Relaxed structures from a DFT study of an O vacancy near the interface of amorphous Al2O3 on β-Ga2O3(-201)

They can include metastable forms and reference structures, such as a clean host or a free molecule. Learned potentials proposed many of the starting structures, and made any amorphous part.

A periodic cell (Al96Ga120O323), relaxed in HSE06:
539
Lattice="10.9108 10.5813 0 -10.2616 10.5813 0 0 0 25.3893" pbc="T T T"
Al 0.46 9.936 0.031
Al 0.781 20.529 0.024
Ga -4.622 8.689 0.115
Ga 5.959 8.709 0.107
Ga 3.653 6.679 0.201
Ga 3.989 17.245 0.219
Ga -0.721 2.266 0.345
Ga -0.396 12.835 0.349
Ga 1.67 4.248 0.443
Ga -2.434 10.732 0.419
Ga 8.154 10.739 0.419
Ga 2.003 14.816 0.442
O 3.363 4.874 0.839
O 5.432 6.945 0.765
O -5.15 6.95 0.771
O 3.686 15.443 0.819
O -2.991 9.091 1.03
O 7.604 9.085 1.016
O 0.979 2.671 1.069
O 0.383 5.516 1.062
O -5.828 9.968 1.104
O 4.757 9.961 1.097
O 1.29 13.258 1.083
O 0.704 16.094 1.072
O -1.883 16.703 1.133
O -2.206 6.139 1.164
O -0.678 11.057 1.174
O 9.915 11.055 1.171
O -6.381 12.499 1.239
O 4.199 12.495 1.239
O 6.521 14.602 1.159
O -4.11 14.651 1.205
O 2.589 7.711 1.259
O -0.104 8.498 1.318
O -8.746 10.434 1.322
O 1.841 10.432 1.32
O -3.617 12.049 1.264
O 6.969 12.02 1.26
O 2.926 18.28 1.291
O 0.216 19.081 1.32
O -1.78 3.391 1.414
O -1.497 13.978 1.383
Ga -3.717 16.503 1.902
Ga -4.14 5.894 2.013
Ga -5.962 14.305 2.052
Ga 4.655 14.346 2.082
Ga -1.899 8.033 2.182
Ga -7.378 9.283 2.164
Ga 3.211 9.261 2.183
Ga -8.215 12.186 2.24
Ga 2.392 12.179 2.227
Ga -1.569 18.653 2.199
Ga 1.05 7.197 2.269
Ga 1.356 17.782 2.256
Ga -5.208 11.377 2.42
Ga 5.383 11.373 2.418
Ga -1.212 4.955 2.479
Ga -3.006 13.49 2.502
Ga 7.587 13.487 2.479
Ga -0.885 15.53 2.469
Ga 0.251 10.113 2.627
Ga 0.574 20.704 2.63
O 2.739 3.216 3.146
O -3.482 7.376 3.137
O 7.108 7.367 3.108
O 3.071 13.801 3.146
O 5.249 15.902 3.111
O -0.705 6.722 3.262
O -6.954 10.978 3.299
O 3.636 10.972 3.299
O -4.779 13.148 3.341
O 5.822 13.108 3.334
O -0.387 17.301 3.253
O -2.928 4.643 3.36
O 2.088 6.048 3.41
O 4.265 8.146 3.393
O -6.305 8.193 3.414
O 1.476 8.845 3.406
O -1.343 9.463 3.442
O -2.624 15.237 3.355
O 2.388 16.615 3.427
O 1.797 19.421 3.413
O 0.607 1.089 3.483
O 9.246 9.472 3.451
O 6.444 10.24 3.5
O -4.138 10.269 3.506
O 0.938 11.667 3.477
O -0.065 3.936 3.565
O -1.942 12.355 3.599
O 8.64 12.35 3.6
O 0.246 14.509 3.558
Ga 3.966 6.284 3.79
Ga -4.606 8.544 4.012
Ga 5.944 8.515 3.998
Ga 4.101 17.082 3.955
Ga 1.66 4.398 4.063
Ga 1.973 14.942 4.066
Ga -0.59 2.281 4.155
Ga -2.474 10.69 4.16
Ga 8.093 10.692 4.161
Ga -0.257 12.846 4.157
Ga -0.829 6.878 5.138
Ga -0.503 17.458 5.136
Ga -3.024 4.766 5.211
Ga 1.399 8.937 5.247
Ga -7.067 11.099 5.164
Ga 3.524 11.098 5.159
Ga -4.88 13.222 5.216
Ga 5.706 13.226 5.196
Ga -2.692 15.344 5.218
Ga 1.706 19.534 5.258
O -1.32 5.203 5.723
O 0.848 7.274 5.739
O -7.514 9.425 5.742
O 3.073 9.433 5.746
O -5.359 11.528 5.706
O 5.226 11.537 5.708
O -3.175 13.653 5.738
O 7.401 13.661 5.748
O -0.984 15.777 5.713
O 1.181 17.853 5.73
O 1.498 4.477 5.93
O 3.674 6.593 5.885
O -4.719 8.704 5.894
O 5.874 8.698 5.885
O 1.824 15.062 5.929
O 3.997 17.181 5.861
O -0.713 2.387 6.001
O -4.17 5.956 5.958
O -1.974 8.051 5.956
O 0.221 10.153 5.99
O -2.569 10.835 5.998
O 8.012 10.836 5.999
O -8.193 12.285 5.98
O 2.393 12.291 5.972
O -0.383 12.965 6
O -6.03 14.404 5.962
O 4.556 14.416 5.952
O -3.836 16.532 5.957
O -1.642 18.629 5.956
O 0.537 20.742 5.996
Ga 4.841 5.394 6.933
Ga 1.933 6.231 6.931
Ga -6.484 8.349 6.941
Ga 4.101 8.318 6.911
Ga 5.181 15.96 6.947
Ga 0.504 1.135 6.993
Ga 2.678 3.252 6.984
Ga -0.289 4.148 6.989
Ga -3.528 7.487 6.962
Ga 7.054 7.488 6.961
Ga -1.343 9.583 6.986
Ga 9.233 9.586 6.991
Ga -4.327 10.48 6.98
Ga 6.253 10.475 6.973
Ga 0.836 11.706 6.987
Ga -2.151 12.606 7.021
Ga 8.432 12.609 7.019
Ga 3.008 13.828 6.977
Ga 0.032 14.72 6.993
Ga 2.228 16.81 6.956
O 2.848 18.364 7.944
O 0.916 2.899 7.999
O -1.857 3.578 8.006
O 3.101 5.007 7.998
O 0.357 5.666 7.988
O -5.309 7.126 7.977
O 5.297 7.128 7.982
O 2.528 7.781 7.956
O -3.128 9.231 7.992
O 7.464 9.23 7.991
O -5.874 9.893 7.969
O 4.713 9.883 7.958
O -0.945 11.36 8.006
O 9.64 11.36 8.008
O -3.722 12.034 7.993
O 6.867 12.027 7.997
O 1.245 13.484 7.996
O -1.536 14.161 8.002
O 3.431 15.606 7.988
O 0.673 16.245 7.993
O -2.495 6.424 8.22
O -0.314 8.524 8.228
O -8.716 10.641 8.223
O 1.869 10.645 8.225
O -6.537 12.764 8.214
O 4.051 12.765 8.211
O -4.369 14.903 8.207
O 6.22 14.899 8.216
O -2.168 17.003 8.216
O 0.014 19.101 8.223
Ga -3.007 4.763 8.805
Ga -0.796 6.844 8.789
Ga 1.388 8.956 8.771
Ga -7.02 11.084 8.766
Ga 3.573 11.075 8.757
Ga -4.861 13.235 8.789
Ga 5.73 13.225 8.791
Ga -2.69 15.347 8.802
Ga -0.48 17.428 8.795
Ga 1.709 19.54 8.775
Ga -5.407 7.248 9.846
Ga 5.18 7.249 9.843
Ga 0.797 3.038 9.859
Ga 2.986 5.146 9.861
Ga -3.23 9.357 9.857
Ga 7.356 9.356 9.856
Ga -1.057 11.484 9.865
Ga 9.528 11.485 9.866
Ga 1.123 13.618 9.857
Ga 3.313 15.728 9.86
O 0.314 1.352 10.407
O 2.496 3.463 10.409
O 4.678 5.583 10.433
O -3.718 7.679 10.42
O 6.87 7.68 10.423
O -1.542 9.803 10.415
O 9.046 9.802 10.413
O 0.638 11.934 10.405
O 2.824 14.046 10.401
O 5.004 16.163 10.43
O -0.361 4.23 10.639
O -6.571 8.43 10.625
O 4.018 8.429 10.629
O 1.266 9.083 10.633
O -4.39 10.563 10.618
O 6.198 10.563 10.617
O -7.132 11.209 10.627
O 3.458 11.209 10.621
O -2.214 12.684 10.638
O 8.372 12.684 10.641
O -0.035 14.811 10.636
O 1.59 19.663 10.635
O -3.106 4.887 10.672
O 1.838 6.329 10.677
O -0.909 6.982 10.658
O -4.959 13.347 10.655
O 5.628 13.346 10.655
O -2.781 15.468 10.671
O 2.163 16.912 10.671
O -0.583 17.565 10.661
Ga -5.938 9.979 11.626
Ga 4.649 9.978 11.624
Ga -8.903 10.857 11.63
Ga 1.685 10.855 11.625
Ga -3.775 12.105 11.645
Ga 6.812 12.103 11.646
Ga -1.914 3.652 11.658
Ga 0.264 5.76 11.686
Ga -2.689 6.628 11.71
Ga 2.463 7.868 11.663
Ga -0.495 8.731 11.665
Ga -6.724 12.989 11.665
Ga 3.864 12.987 11.661
Ga -1.59 14.233 11.654
Ga -4.559 15.109 11.709
Ga 6.029 15.107 11.71
Ga 0.589 16.34 11.686
Ga -2.366 17.209 11.712
Ga 2.787 18.449 11.665
Ga -0.171 19.313 11.667
O 0.119 10.289 12.619
O -8.275 12.389 12.634
O 2.311 12.39 12.627
O 0.444 20.87 12.621
O -4.262 6.069 12.697
O -2.06 8.178 12.656
O -7.707 9.608 12.669
O 2.879 9.609 12.667
O -5.526 11.753 12.716
O 5.061 11.753 12.715
O -3.328 13.879 12.736
O 7.258 13.879 12.738
O -6.133 14.54 12.66
O 4.453 14.54 12.656
O -3.936 16.649 12.7
O -1.734 18.758 12.659
O -0.87 2.579 12.838
O -1.464 5.416 12.774
O 0.685 7.537 12.788
O -4.902 8.912 12.839
O 5.685 8.913 12.839
O -2.74 11.029 12.842
O 7.848 11.028 12.842
O -0.547 13.161 12.836
O -1.138 15.997 12.773
O 1.012 18.118 12.787
O 1.299 4.677 12.861
O 1.625 15.258 12.857
O 3.466 6.845 12.958
O 3.792 17.424 12.955
Ga -1.041 11.482 13.348
Ga 9.545 11.482 13.35
Ga 0.824 2.998 13.391
Ga -3.217 9.353 13.415
Ga 7.369 9.352 13.415
Ga 1.149 13.578 13.388
Ga 2.968 5.149 13.457
Ga -5.421 7.271 13.465
Ga 5.165 7.271 13.464
Ga 3.294 15.728 13.456
Al -7.789 9.732 14.437
Al 2.796 9.731 14.435
Al -5.589 11.791 14.52
Al 4.997 11.79 14.519
Al -3.37 13.96 14.534
Al 7.216 13.96 14.535
Al -1.44 5.493 14.597
Al 0.563 7.644 14.6
Al -1.115 16.074 14.596
Al 0.888 18.226 14.601
O -6.134 10.153 14.941
O 4.451 10.153 14.941
O -3.962 12.34 15
O 6.624 12.34 15
O -2.037 3.874 15.076
O 0.193 5.977 15.118
O -8.961 10.822 15.148
O 1.624 10.823 15.145
O -1.713 14.455 15.075
O 0.519 16.558 15.117
O 0.741 2.903 15.218
O 2.164 8.239 15.159
O -1.173 11.561 15.185
O 9.414 11.561 15.187
O 1.065 13.484 15.215
O -4.589 15.107 15.213
O 5.997 15.108 15.213
O 2.489 18.82 15.16
O 2.882 5.038 15.265
O -2.564 6.675 15.318
O -5.237 7.373 15.31
O 5.35 7.373 15.309
O -3.317 9.491 15.256
O 7.271 9.491 15.256
O 3.207 15.62 15.264
O -2.239 17.255 15.318
O -0.598 8.757 15.402
O -6.73 12.886 15.364
O 3.856 12.887 15.362
O -0.272 19.338 15.403
Al -4.143 6.068 15.916
Al -3.819 16.648 15.915
Al -8.403 12.289 16.009
Al 2.183 12.289 16.006
Al -2.949 11.255 16.112
Al 7.637 11.255 16.112
Al -6.197 14.477 16.106
Al 4.389 14.478 16.106
Al -0.937 2.73 16.21
Al -5.017 9.055 16.165
Al 5.57 9.053 16.164
Al -0.084 10.357 16.173
Al 10.502 10.357 16.174
Al -0.612 13.311 16.209
Al 1.37 5.162 16.449
Al -2.124 8.297 16.428
Al 8.462 8.297 16.427
Al 1.695 15.744 16.448
Al 2.339 8.317 16.962
Al 2.664 18.899 16.964
O 0.111 1.372 17.123
O -4.616 10.708 17.061
O 5.969 10.707 17.058
O 0.436 11.954 17.121
O -2.285 12.838 17.065
O 8.301 12.839 17.063
O -0.091 4.172 17.183
O -1.864 10.207 17.236
O 8.722 10.208 17.237
O 0.233 14.753 17.182
O 1.506 6.791 17.347
O -3.832 8.083 17.339
O 6.755 8.083 17.339
O -6.635 9.049 17.256
O 3.951 9.047 17.254
O 1.831 17.373 17.347
O 2.665 4.191 17.437
O -3.658 5.252 17.393
O 2.989 14.773 17.435
O -3.333 15.834 17.393
O 1.04 9.46 17.453
O -7.656 11.612 17.548
O 2.929 11.612 17.544
O 1.364 20.041 17.455
O -1.276 7.195 17.708
O -5.163 14.103 17.672
O 5.422 14.104 17.672
O -0.952 17.777 17.707
Al -6.166 10.72 17.915
Al 4.418 10.718 17.91
Al -3.284 13.988 18.081
Al 7.302 13.988 18.081
Al -9.183 11.009 18.284
Al 1.403 11.009 18.282
Al -2.382 5.95 18.36
Al -2.058 16.532 18.358
Al 3.82 4.122 18.732
Al 0.328 7.421 18.69
Al 4.142 14.705 18.732
Al 0.652 18.005 18.689
Al -2.472 11.122 18.815
Al 8.115 11.122 18.815
Al -0.369 4.109 18.912
Al -0.044 14.692 18.911
O -2.12 4.261 18.971
O -1.795 14.844 18.97
Al -3.957 8.274 19.111
Al 6.629 8.275 19.11
O -3.637 12.503 19.169
O 6.948 12.501 19.165
O 0.114 5.747 19.558
O 2.106 7.908 19.628
O 0.439 16.331 19.557
O 2.431 18.494 19.627
O 4.176 5.565 19.674
O -3.11 6.807 19.721
O -5.662 8.346 19.713
O 4.924 8.344 19.711
O -3.041 9.635 19.704
O 7.545 9.635 19.704
O -5.894 11.029 19.667
O 4.689 11.026 19.66
O 4.496 16.149 19.673
O -2.784 17.389 19.721
O 0.456 2.879 19.862
O -0.282 8.586 19.922
O -1.128 11.268 19.894
O 9.458 11.27 19.895
O 0.778 13.461 19.862
O 0.042 19.169 19.922
O -9.103 10.763 19.955
O 1.483 10.762 19.953
O -6.776 13.527 20.008
O 3.804 13.525 20.002
Al 3.61 7.18 20.12
Al 3.934 17.764 20.12
Al -5.043 12.652 20.287
Al 5.537 12.651 20.276
Al 1.933 3.069 20.819
Al 1.231 9.11 20.84
Al -6.176 9.716 20.793
Al 4.411 9.716 20.79
Al 2.254 13.652 20.819
Al 1.554 19.692 20.841
Al -0.069 1.279 20.902
Al -1.529 9.606 20.861
Al 9.057 9.608 20.862
Al 0.256 11.859 20.901
O -4.451 14.303 20.988
O 6.125 14.302 20.977
Al 5.027 5.301 21.348
Al 0.317 5.817 21.305
Al 5.347 15.883 21.348
Al 0.644 16.402 21.304
Al -2.605 6.495 21.394
Al -2.278 17.078 21.393
O 1.659 4.658 21.671
O 1.981 15.24 21.673
O -1.356 5.234 21.837
O -6.496 6.87 21.803
O 4.091 6.867 21.803
O -7.675 9.433 21.765
O 2.912 9.43 21.762
O -1.028 15.818 21.838
O -1.942 8.029 21.918
O 0.011 10.241 21.917
O -1.618 18.612 21.92
O 0.334 20.824 21.917
O 1.562 1.832 21.959
O 0.899 7.313 22.005
O -4.856 12.063 21.987
O 5.724 12.057 21.971
O 1.883 12.411 21.956
O 1.226 17.901 22.001
O -4.183 6.244 22.078
O 6.406 6.244 22.078
O -5.051 9.328 22.086
O 5.537 9.323 22.081
O -1.102 2.209 22.241
O -0.779 12.787 22.241
O -2.443 10.534 22.329
O 8.14 10.537 22.33
Al 6.479 10.652 22.746
O 4.286 4.415 22.777
Al -5.107 7.652 22.822
Al 5.481 7.651 22.819
Al -4.102 10.65 22.751
Al -4.654 13.723 22.776
Al 5.921 13.716 22.763
O 4.604 14.994 22.771
Al -1.709 3.733 22.901
Al -1.376 14.315 22.899
Al 2.642 4.762 23.167
Al -0.999 11.221 23.213
Al 9.584 11.226 23.213
Al 2.962 15.342 23.172
O -3.406 3.695 23.494
O -3.069 14.286 23.513
Al -7.485 9.418 23.554
Al 3.096 9.415 23.551
Al 1.727 1.728 23.681
Al 0.968 7.372 23.734
Al -1.964 8.303 23.663
Al 2.05 12.303 23.677
Al 1.3 17.959 23.73
Al -1.641 18.887 23.664
O -3.674 7.98 23.984
O 6.912 7.974 23.987
O -7.213 11.123 24.103
O 3.368 11.116 24.099
O 2.054 3.417 24.156
O 2.193 6.136 24.214
O -0.732 7.044 24.239
O -6.323 8.17 24.186
O 4.263 8.165 24.183
O 2.372 13.991 24.152
O 2.512 16.719 24.215
O -0.4 17.631 24.238
O 1.52 8.953 24.256
O 1.85 19.538 24.264
O 0.232 1.031 24.359
O -0.854 4.149 24.411
O -1.172 9.727 24.405
O 9.416 9.731 24.403
O 0.554 11.61 24.361
O -4.988 13.013 24.427
O 5.585 12.997 24.407
O -0.511 14.728 24.404
O -4.394 10.509 24.505
O 6.184 10.502 24.497
O -2.008 12.246 24.679
O 8.578 12.254 24.681
Al -5.775 11.557 25.144
Al 4.802 11.553 25.148
Al 7.131 13.457 25.149
Al -3.429 13.452 25.162
Al -1.016 5.662 25.297
Al -0.674 16.239 25.28
